Relaxed surfaces of AgRhTe4 (P21/c)

Miller indices refer to the conventional cell with roughly a = 6.7 Å, b = 6.7 Å, c = 6.7 Å, beta = 90.2°. A slab's termination, or an adsorbate's site, needn't be the most stable one. Unless it was free, the lattice is the bulk crystal's, which may come from another functional.

A (010) slab with O added as an adsorbate (4 Ag, 1 O, 4 Rh and 16 Te atoms), relaxed in r2SCAN with the first 12 atoms held:
25
Lattice="6.6968 0 0 -0.1829 6.8688 0 0 0 26.2258" pbc="T T F"
Te 2.368 2.753 6.014
Te 0.613 5.735 5.962
Ag 3.187 0.06 6.846
Rh 0.024 3.391 7.068
Te 5.937 0.862 7.257
Te 4.179 4.134 7.714
Te 0.832 4.191 9.355
Te 2.587 0.956 9.506
Ag 6.62 0.093 10.041
Rh 3.27 3.456 10.203
Te 3.919 5.967 10.952
Te 5.732 2.747 11.07
Te 2.378 2.752 12.683
Te 0.572 5.972 12.865
Rh 6.593 3.444 13.543
Ag 3.323 0.05 13.573
Te 5.889 0.959 14.3
Te 4.148 4.198 14.401
Te 0.793 4.093 16.002
Rh 3.312 3.291 16.657
Ag 6.29 0.095 16.98
Te 2.38 0.817 16.978
Te 5.699 2.794 17.754
Te 3.926 5.578 17.97
O 2.573 2.165 18.327

A (010) slab with O added as an adsorbate (4 Ag, 1 O, 4 Rh and 16 Te atoms), relaxed in r2SCAN with the first 12 atoms held:
25
Lattice="6.6968 0 0 -0.1829 6.8688 0 0 0 26.2258" pbc="T T F"
Te 2.368 2.753 6.014
Te 0.613 5.735 5.962
Ag 3.187 0.06 6.846
Rh 0.024 3.391 7.068
Te 5.937 0.862 7.257
Te 4.179 4.134 7.714
Te 0.832 4.191 9.355
Te 2.587 0.956 9.506
Ag 6.62 0.093 10.041
Rh 3.27 3.456 10.203
Te 3.919 5.967 10.952
Te 5.732 2.747 11.07
Te 2.385 2.744 12.65
Te 0.577 5.948 12.781
Rh -0.087 3.436 13.561
Ag 3.251 0.117 13.707
Te 5.925 0.936 14.242
Te 4.199 4.195 14.363
Te 0.929 4.287 15.907
Te 2.484 0.873 16.462
Rh 3.337 3.403 16.613
Ag 6.252 6.839 16.866
O 0.193 3.584 17.617
Te 3.841 5.74 17.798
Te 5.311 2.43 17.935

A (010) slab with O added as an adsorbate (4 Ag, 1 O, 4 Rh and 16 Te atoms), relaxed in r2SCAN with the first 12 atoms held:
25
Lattice="6.6968 0 0 -0.1829 6.8688 0 0 0 26.2258" pbc="T T F"
Te 2.368 2.753 6.014
Te 0.613 5.735 5.962
Ag 3.187 0.06 6.846
Rh 0.024 3.391 7.068
Te 5.937 0.862 7.257
Te 4.179 4.134 7.714
Te 0.832 4.191 9.355
Te 2.587 0.956 9.506
Ag 6.62 0.093 10.041
Rh 3.27 3.456 10.203
Te 3.919 5.967 10.952
Te 5.732 2.747 11.07
Te 2.394 2.742 12.668
Te 0.581 5.951 12.754
Rh -0.07 3.449 13.516
Ag 3.324 0.043 13.642
Te 5.969 0.938 14.232
Te 4.192 4.186 14.402
Te 0.778 4.118 16.057
Te 2.683 0.854 16.361
Rh 3.339 3.402 16.703
Ag 0.091 0.088 16.854
Te 5.705 2.687 17.684
Te 3.495 5.584 18.035
O 5.261 6.071 18.362

A (010) slab with O added as an adsorbate (4 Ag, 1 O, 4 Rh and 16 Te atoms), relaxed in r2SCAN with the first 12 atoms held:
25
Lattice="6.6968 0 0 -0.1829 6.8688 0 0 0 26.2258" pbc="T T F"
Te 2.368 2.753 6.014
Te 0.613 5.735 5.962
Ag 3.187 0.06 6.846
Rh 0.024 3.391 7.068
Te 5.937 0.862 7.257
Te 4.179 4.134 7.714
Te 0.832 4.191 9.355
Te 2.587 0.956 9.506
Ag 6.62 0.093 10.041
Rh 3.27 3.456 10.203
Te 3.919 5.967 10.952
Te 5.732 2.747 11.07
Te 2.359 2.72 12.655
Te 0.585 5.947 12.765
Rh 6.604 3.455 13.526
Ag 3.253 0.046 13.734
Te 5.911 0.933 14.186
Te 4.146 4.131 14.366
Te 0.727 4.184 16.037
Te 2.64 0.973 16.481
Rh 3.34 3.586 16.738
Ag 0.001 0.137 16.763
Te 5.684 2.741 17.73
Te 3.889 5.808 17.931
O 2.749 4.445 18.653

A (010) slab (4 Ag, 4 Rh and 16 Te atoms), relaxed in r2SCAN with the first 12 atoms held:
24
Lattice="6.6968 0 0 -0.1829 6.8688 0 0 0 26.2258" pbc="T T F"
Te 2.368 2.753 6.014
Te 0.613 5.735 5.962
Ag 3.187 0.06 6.846
Rh 0.024 3.391 7.068
Te 5.937 0.862 7.257
Te 4.179 4.134 7.714
Te 0.832 4.191 9.355
Te 2.587 0.956 9.506
Ag 6.62 0.093 10.041
Rh 3.27 3.456 10.203
Te 3.919 5.967 10.952
Te 5.732 2.747 11.07
Te 2.384 2.747 12.656
Te 0.573 5.969 12.778
Rh -0.079 3.456 13.524
Ag 3.277 0.092 13.686
Te 5.939 0.955 14.225
Te 4.18 4.189 14.369
Te 0.833 4.137 16.012
Te 2.589 0.865 16.469
Rh 3.373 3.394 16.659
Ag 6.538 0.066 16.888
Te 5.719 2.758 17.713
Te 3.962 5.739 17.764

A (010) slab with O2H added as an adsorbate (4 Ag, 1 H, 2 O, 4 Rh and 16 Te atoms), relaxed in r2SCAN with the first 12 atoms held:
27
Lattice="6.6968 0 0 -0.1829 6.8688 0 0 0 26.2258" pbc="T T F"
Te 2.368 2.753 6.014
Te 0.613 5.735 5.962
Ag 3.187 0.06 6.846
Rh 0.024 3.391 7.068
Te 5.937 0.862 7.257
Te 4.179 4.134 7.714
Te 0.832 4.191 9.355
Te 2.587 0.956 9.506
Ag 6.62 0.093 10.041
Rh 3.27 3.456 10.203
Te 3.919 5.967 10.952
Te 5.732 2.747 11.07
Te 2.393 2.719 12.665
Te 0.58 5.93 12.77
Rh -0.075 3.422 13.516
Ag 3.134 6.855 13.653
Te 5.949 0.928 14.219
Te 4.168 4.103 14.421
Te 0.779 4.087 16.029
Te 2.592 0.792 16.31
Rh 3.305 3.33 16.779
Ag 6.564 0.089 16.906
Te 3.969 5.788 17.736
Te 5.737 2.778 17.796
O 2.506 3.072 18.633
H 2.959 1.402 19.411
O 3.352 2.286 19.487

A (010) slab with O2H added as an adsorbate (4 Ag, 1 H, 2 O, 4 Rh and 16 Te atoms), relaxed in r2SCAN with the first 12 atoms held:
27
Lattice="6.6968 0 0 -0.1829 6.8688 0 0 0 26.2258" pbc="T T F"
Te 2.368 2.753 6.014
Te 0.613 5.735 5.962
Ag 3.187 0.06 6.846
Rh 0.024 3.391 7.068
Te 5.937 0.862 7.257
Te 4.179 4.134 7.714
Te 0.832 4.191 9.355
Te 2.587 0.956 9.506
Ag 6.62 0.093 10.041
Rh 3.27 3.456 10.203
Te 3.919 5.967 10.952
Te 5.732 2.747 11.07
Te 2.389 2.736 12.665
Te 0.567 5.939 12.76
Rh -0.079 3.437 13.514
Ag 3.317 0.033 13.61
Te 5.967 0.94 14.235
Te 4.176 4.143 14.432
Te 0.835 4.054 16.018
Te 2.617 0.768 16.287
Rh 3.376 3.319 16.716
Ag 6.435 6.858 16.881
Te 4.018 5.738 17.706
Te 5.667 2.658 17.941
O 2.903 2.835 18.839
H 2.204 2.158 18.852
O 4.047 2.061 19.317

A (100) slab (4 Ag, 4 Rh and 16 Te atoms), relaxed in r2SCAN:
24
Lattice="6.6968 0 0 0 6.6773 0 0 0 28.1376" pbc="T T F"
Te 2.036 0.598 8.03
Te 0.17 2.754 8.036
Ag 4.505 1.551 8.253
Te 2.429 4.448 9.923
Te 5.678 5.93 9.907
Rh 6.691 3.477 10.63
Rh 3.154 0.222 10.655
Te 4.174 2.652 11.319
Te 0.761 1.054 11.402
Te 0.586 4.23 13.139
Te 3.931 6.176 13.105
Ag 3.18 3.53 14.038
Ag 6.499 0.191 14.1
Te 2.397 0.891 14.998
Te 5.748 2.837 15.033
Te 2.222 4.393 16.735
Te 5.506 5.991 16.818
Rh 2.988 0.138 17.508
Rh 6.525 3.561 17.483
Te 0.553 1.109 18.215
Te 4.002 2.591 18.231
Ag 5.175 4.89 19.884
Te 0.947 3.937 20.108
Te 2.813 6.093 20.101

A (100) slab with O added as an adsorbate (4 Ag, 1 O, 4 Rh and 16 Te atoms), relaxed in r2SCAN with the first 13 atoms held:
25
Lattice="0 6.6773 0 -6.6968 0 0 0 0 28.1376" pbc="T T F"
Te -4.661 0.598 6.78
Te -6.527 2.754 6.786
Ag -2.192 1.551 7.003
Te -4.268 4.448 8.673
Te -1.019 5.93 8.657
Rh -3.543 0.222 9.405
Rh -0.005 3.477 9.38
Te -2.523 2.652 10.069
Te -5.936 1.054 10.152
Te -6.111 4.23 11.889
Te -2.765 6.176 11.855
Ag -3.517 3.53 12.788
Ag -0.197 0.191 12.85
Te -4.293 0.887 13.759
Te -0.956 2.835 13.757
Te -4.506 4.41 15.539
Te -1.201 5.95 15.604
Rh -0.196 3.534 16.233
Rh -3.676 0.147 16.304
Te -2.708 2.604 16.944
Te -6.135 1.073 16.957
Te -6.034 3.697 18.844
Te -3.61 6.382 18.912
Ag -1.902 4.371 18.982
O -5.391 5.556 19.232

A (100) slab with O added as an adsorbate (4 Ag, 1 O, 4 Rh and 16 Te atoms), relaxed in r2SCAN with the first 13 atoms held:
25
Lattice="0 6.6773 0 -6.6968 0 0 0 0 28.1376" pbc="T T F"
Te -4.661 0.598 6.78
Te -6.527 2.754 6.786
Ag -2.192 1.551 7.003
Te -4.268 4.448 8.673
Te -1.019 5.93 8.657
Rh -3.543 0.222 9.405
Rh -0.005 3.477 9.38
Te -2.523 2.652 10.069
Te -5.936 1.054 10.152
Te -6.111 4.23 11.889
Te -2.765 6.176 11.855
Ag -3.517 3.53 12.788
Ag -0.197 0.191 12.85
Te -4.286 0.907 13.737
Te -0.955 2.82 13.769
Te -4.47 4.356 15.528
Te -1.281 5.918 15.494
Rh -0.199 3.533 16.243
Rh -3.743 0.14 16.289
Te -6.183 1.106 16.782
Te -2.711 2.595 17.062
O -0.247 0.806 18.447
Ag -1.336 5.329 18.687
Te -5.787 3.879 18.848
Te -3.911 6.044 18.865

A (100) slab with O added as an adsorbate (4 Ag, 1 O, 4 Rh and 16 Te atoms), relaxed in r2SCAN with the first 13 atoms held:
25
Lattice="0 6.6773 0 -6.6968 0 0 0 0 28.1376" pbc="T T F"
Te -4.661 0.598 6.78
Te -6.527 2.754 6.786
Ag -2.192 1.551 7.003
Te -4.268 4.448 8.673
Te -1.019 5.93 8.657
Rh -3.543 0.222 9.405
Rh -0.005 3.477 9.38
Te -2.523 2.652 10.069
Te -5.936 1.054 10.152
Te -6.111 4.23 11.889
Te -2.765 6.176 11.855
Ag -3.517 3.53 12.788
Ag -0.197 0.191 12.85
Te -0.943 2.823 13.742
Te -4.299 0.891 13.781
Te -4.49 4.426 15.515
Te -1.195 6.034 15.566
Rh -0.19 3.614 16.219
Rh -3.703 0.149 16.305
Te -2.655 2.576 16.946
Te -6.154 1.143 17.065
Te -6.229 4.2 18.689
Te -3.953 6.168 18.899
O -5.266 2.625 19.004
Ag -2.336 4.066 19.215

A (100) slab (4 Ag, 4 Rh and 16 Te atoms), relaxed in r2SCAN with the first 13 atoms held:
24
Lattice="0 6.6773 0 -6.6968 0 0 0 0 28.1376" pbc="T T F"
Te -4.661 0.598 6.78
Te -6.527 2.754 6.786
Ag -2.192 1.551 7.003
Te -4.268 4.448 8.673
Te -1.019 5.93 8.657
Rh -3.543 0.222 9.405
Rh -0.005 3.477 9.38
Te -2.523 2.652 10.069
Te -5.936 1.054 10.152
Te -6.111 4.23 11.889
Te -2.765 6.176 11.855
Ag -3.517 3.53 12.788
Ag -0.197 0.191 12.85
Te -4.301 0.886 13.752
Te -0.953 2.837 13.78
Te -4.483 4.383 15.49
Te -1.201 5.981 15.57
Rh -0.177 3.555 16.234
Rh -3.717 0.129 16.261
Te -6.152 1.101 16.967
Te -2.703 2.581 16.987
Ag -1.539 4.871 18.649
Te -5.765 3.927 18.861
Te -3.897 6.084 18.852

A (100) slab with O2H added as an adsorbate (4 Ag, 1 H, 2 O, 4 Rh and 16 Te atoms), relaxed in r2SCAN with the first 13 atoms held:
27
Lattice="0 6.6773 0 -6.6968 0 0 0 0 28.1376" pbc="T T F"
Te -4.661 0.598 6.78
Te -6.527 2.754 6.786
Ag -2.192 1.551 7.003
Te -4.268 4.448 8.673
Te -1.019 5.93 8.657
Rh -3.543 0.222 9.405
Rh -0.005 3.477 9.38
Te -2.523 2.652 10.069
Te -5.936 1.054 10.152
Te -6.111 4.23 11.889
Te -2.765 6.176 11.855
Ag -3.517 3.53 12.788
Ag -0.197 0.191 12.85
Te -4.288 0.941 13.719
Te -0.953 2.802 13.768
Te -4.503 4.415 15.39
Te -1.199 5.959 15.566
Rh -3.71 0.171 16.188
Rh -0.194 3.497 16.206
Te -6.112 1.074 16.923
Te -2.699 2.564 17.045
Ag -1.547 4.791 18.734
O -2.023 1.318 18.776
Te -5.743 3.914 18.766
Te -3.86 6.09 18.772
O -1.933 2.134 19.957
H -2.861 2.186 20.237
